Relaxed crystal structures

OsAs2 (Pnnm), relaxed in PBE:
{"group": "Pnnm", "cell": {"a": 5.472, "b": 6.251, "c": 3.05}, "sites": [["Os", "2a", 0, 0, 0], ["As", "4g", 0.171, 0.3653, 0]]}

RuN2 (Pnnm), relaxed in PBE:
{"group": "Pnnm", "cell": {"a": 4.095, "b": 4.907, "c": 2.718}, "sites": [["Ru", "2a", 0, 0, 0], ["N", "4g", 0.1217, 0.4087, 0]]}

OsO2 (P42/mnm), relaxed in PBE:
{"group": "P4_2/mnm", "cell": {"a": 4.508, "c": 3.206}, "sites": [["Os", "2a", 0, 0, 0], ["O", "4f", 0.3082, 0.3082, 0]]}

Mo2C (Pnnm), relaxed in PBE:
{"group": "Pnnm", "cell": {"a": 4.719, "b": 5.249, "c": 3.027}, "sites": [["C", "2a", 0, 0, 0], ["Mo", "4g", 0.2426, 0.3444, 0]]}

Mo2N (Pnnm), relaxed in PBE:
{"group": "Pnnm", "cell": {"a": 4.844, "b": 5.18, "c": 2.928}, "sites": [["N", "2a", 0, 0, 0], ["Mo", "4g", 0.2373, 0.3248, 0]]}

ReO2 (P42/mnm), relaxed in PBE:
{"group": "P4_2/mnm", "cell": {"a": 4.925, "c": 2.704}, "sites": [["Re", "2a", 0, 0, 0], ["O", "4f", 0.2816, 0.2816, 0]]}

WO2 (P42/mnm), no spin, relaxed in PBE:
{"group": "P4_2/mnm", "cell": {"a": 4.996, "c": 2.701}, "sites": [["W", "2a", 0, 0, 0], ["O", "4f", 0.2805, 0.2805, 0]]}

Ru2B (Pnnm), relaxed in PBE:
{"group": "Pnnm", "cell": {"a": 5.055, "b": 4.839, "c": 2.912}, "sites": [["B", "2a", 0, 0, 0], ["Ru", "4g", 0.2283, 0.376, 0]]}

Tc2N (Pnnm), no spin, relaxed in PBE:
{"group": "Pnnm", "cell": {"a": 4.978, "b": 4.956, "c": 2.828}, "sites": [["N", "2a", 0, 0, 0], ["Tc", "4g", 0.2361, 0.3228, 0]]}

Cr2C (Pnnm), relaxed in PBE:
{"group": "Pnnm", "cell": {"a": 4.318, "b": 4.821, "c": 2.821}, "sites": [["C", "2a", 0, 0, 0], ["Cr", "4g", 0.2394, 0.3506, 0]]}

PtO2 (Pnnm), relaxed in PBE:
{"group": "Pnnm", "cell": {"a": 4.589, "b": 4.548, "c": 3.176}, "sites": [["Pt", "2a", 0, 0, 0], ["O", "4g", 0.2604, 0.3605, 0]]}

Mo2N (I41/amd), no spin, relaxed in PBE:
{"group": "I4_1/amd", "origin": 1, "cell": {"a": 4.249, "c": 8.051}, "sites": [["N", "4a", 0, 0, 0], ["Mo", "8e", 0, 0, 0.2602]]}
